Relaxed structures from a DFT study of an adatom of Sn on free-standing monolayer 1T-SnS2

They can include metastable forms and reference structures, such as a clean host or a free molecule. Learned potentials proposed many of the starting structures, and made any amorphous part.

A slab (S72Sn37, charge +1, net moment 1 μB), relaxed in rev-vdW-DF2:
109
Lattice="22.0974 0 0 -11.0487 19.1369 0 0 0 19" pbc="T T F"
S 3.744 4.288 7.13
S 14.667 4.288 7.126
S 9.206 13.748 7.129
S 1.831 1.058 7.191
S 5.526 1.061 7.191
S 9.207 1.055 7.195
S 12.888 1.062 7.19
S 16.583 1.063 7.193
S 20.254 1.063 7.226
S -0.011 4.244 7.191
S 18.418 4.242 7.193
S 7.375 4.255 7.177
S 11.038 4.255 7.177
S -1.843 7.422 7.204
S 1.841 7.444 7.191
S 5.531 7.448 7.178
S 9.207 7.441 7.176
S 12.881 7.449 7.177
S 16.572 7.442 7.19
S -3.686 10.633 7.205
S 0.001 10.633 7.205
S 3.675 10.635 7.195
S 7.363 10.621 7.178
S 11.05 10.621 7.177
S 14.737 10.634 7.196
S -5.525 13.817 7.205
S -1.842 13.82 7.209
S 1.84 13.818 7.205
S 5.522 13.819 7.191
S 12.891 13.819 7.191
S -7.384 17.02 7.205
S -3.68 17.011 7.205
S -0.003 17.01 7.205
S 3.699 17.02 7.205
S 7.369 17.02 7.193
S 11.043 17.019 7.193
Sn -1.843 3.228 8.641
Sn 1.954 3.254 8.576
Sn 16.454 3.257 8.572
Sn 9.207 15.813 8.575
Sn -11.015 19.116 8.639
Sn 7.331 19.117 8.641
Sn 5.559 3.193 8.662
Sn 9.206 3.189 8.677
Sn 12.852 3.193 8.661
Sn -3.695 6.401 8.687
Sn 0.011 6.401 8.686
Sn 3.703 6.407 8.662
Sn 7.372 6.382 8.667
Sn 11.04 6.383 8.667
Sn 14.708 6.408 8.661
Sn -5.526 9.577 8.684
Sn -1.843 9.575 8.692
Sn 1.841 9.577 8.684
Sn 5.524 9.567 8.677
Sn 9.206 9.559 8.667
Sn 12.889 9.568 8.677
Sn 7.35 12.723 8.663
Sn 11.062 12.724 8.662
Sn -7.359 12.752 8.685
Sn -3.682 12.759 8.694
Sn -0.004 12.759 8.694
Sn 3.674 12.752 8.684
Sn -9.194 15.925 8.688
Sn -5.52 15.943 8.692
Sn -1.842 15.944 8.694
Sn 1.835 15.943 8.693
Sn 5.509 15.925 8.687
Sn -7.341 19.134 8.687
Sn -3.676 19.132 8.685
Sn -0.009 19.132 8.684
Sn 3.656 19.134 8.687
S 3.686 2.14 10.141
S 14.728 2.143 10.139
S 1.855 5.312 10.141
S 5.523 5.315 10.145
S 12.891 5.314 10.144
S 16.556 5.308 10.139
S 9.207 11.695 10.145
S 7.378 14.873 10.141
S 11.036 14.872 10.141
S -0.053 2.096 10.214
S 7.36 2.126 10.167
S 11.054 2.126 10.166
S 18.463 2.097 10.215
S -1.844 5.295 10.161
S 9.207 5.322 10.157
S -3.693 8.497 10.179
S 0.007 8.497 10.179
S 3.68 8.5 10.166
S 7.371 8.501 10.157
S 11.042 8.501 10.157
S 14.733 8.499 10.166
S -5.526 11.693 10.178
S -1.843 11.696 10.182
S 1.841 11.694 10.177
S 5.527 11.698 10.167
S 12.886 11.698 10.167
S -7.378 14.88 10.18
S -3.682 14.882 10.182
S -0.003 14.883 10.182
S 3.693 14.88 10.179
S -9.225 18.082 10.161
S -5.528 18.084 10.18
S -1.842 18.074 10.177
S 1.843 18.085 10.179
S 5.541 18.084 10.161
S 9.206 18.132 10.214
Sn 20.252 1.062 11.874

A slab (S72Sn37), relaxed in rev-vdW-DF2:
109
Lattice="22.0974 0 0 -11.0487 19.1369 0 0 0 19" pbc="T T F"
S 1.846 1.038 7.183
S 16.567 1.036 7.191
S 5.535 1.065 7.206
S 9.209 1.052 7.219
S 12.881 1.064 7.213
S 20.254 1.062 7.214
S -0.019 4.27 7.18
S 3.754 4.294 7.153
S 7.373 4.261 7.207
S 11.043 4.259 7.208
S 14.66 4.291 7.156
S 18.433 4.268 7.181
S -1.841 7.426 7.209
S 5.535 7.446 7.207
S 9.207 7.443 7.211
S 12.879 7.444 7.203
S 16.566 7.45 7.199
S 1.849 7.452 7.204
S -3.69 10.642 7.212
S 0.01 10.643 7.217
S 3.674 10.641 7.22
S 7.368 10.625 7.211
S 11.043 10.624 7.205
S 14.741 10.639 7.208
S 9.205 13.742 7.162
S -5.521 13.812 7.214
S -1.839 13.824 7.222
S 1.841 13.813 7.226
S 5.521 13.814 7.217
S 12.892 13.814 7.204
S -7.381 17.021 7.214
S -3.67 17.015 7.219
S -0.009 17.015 7.226
S 3.698 17.02 7.227
S 7.34 17.019 7.194
S 11.071 17.019 7.187
Sn -1.841 3.237 8.617
Sn 1.944 3.25 8.596
Sn 16.47 3.25 8.6
Sn 9.207 15.83 8.607
Sn -11.008 19.115 8.62
Sn 7.325 19.115 8.628
Sn 3.707 0.001 8.696
Sn 14.707 0.001 8.707
Sn 5.555 3.192 8.687
Sn 9.207 3.189 8.706
Sn 12.859 3.192 8.691
Sn -3.695 6.401 8.69
Sn 0.012 6.401 8.692
Sn 3.7 6.406 8.686
Sn 7.372 6.383 8.701
Sn 11.042 6.383 8.7
Sn 14.715 6.406 8.683
Sn -5.524 9.577 8.693
Sn -1.841 9.574 8.698
Sn 1.841 9.577 8.702
Sn 5.523 9.57 8.708
Sn 9.207 9.562 8.702
Sn 12.891 9.57 8.698
Sn 7.352 12.731 8.696
Sn 11.063 12.731 8.688
Sn -7.359 12.755 8.696
Sn -3.681 12.76 8.702
Sn -0.002 12.76 8.71
Sn 3.676 12.755 8.712
Sn -9.195 15.927 8.697
Sn -5.521 15.946 8.701
Sn -1.842 15.946 8.711
Sn 1.838 15.946 8.715
Sn 5.512 15.928 8.71
Sn -3.676 19.134 8.704
Sn -0.007 19.134 8.71
S -0.056 2.096 10.2
S 3.708 2.131 10.162
S 7.356 2.125 10.191
S 11.056 2.127 10.194
S 14.706 2.133 10.169
S 18.474 2.098 10.203
S -1.842 5.297 10.159
S 1.856 5.337 10.16
S 5.522 5.315 10.172
S 9.207 5.328 10.19
S 12.893 5.318 10.172
S 16.558 5.34 10.161
S -3.697 8.496 10.186
S 0.011 8.495 10.19
S 3.675 8.498 10.19
S 7.376 8.5 10.191
S 11.041 8.501 10.188
S 14.739 8.501 10.183
S -5.524 11.695 10.187
S -1.844 11.701 10.192
S 1.838 11.694 10.198
S 5.527 11.702 10.197
S 9.21 11.696 10.177
S 12.89 11.703 10.186
S -7.38 14.878 10.191
S -3.678 14.88 10.193
S -0.009 14.88 10.201
S 3.697 14.878 10.205
S 7.357 14.86 10.175
S 11.062 14.86 10.167
S -9.224 18.085 10.164
S -5.527 18.09 10.193
S -1.844 18.073 10.198
S 1.843 18.092 10.204
S 5.543 18.086 10.175
S 9.21 18.143 10.206
Sn 20.259 1.069 11.847
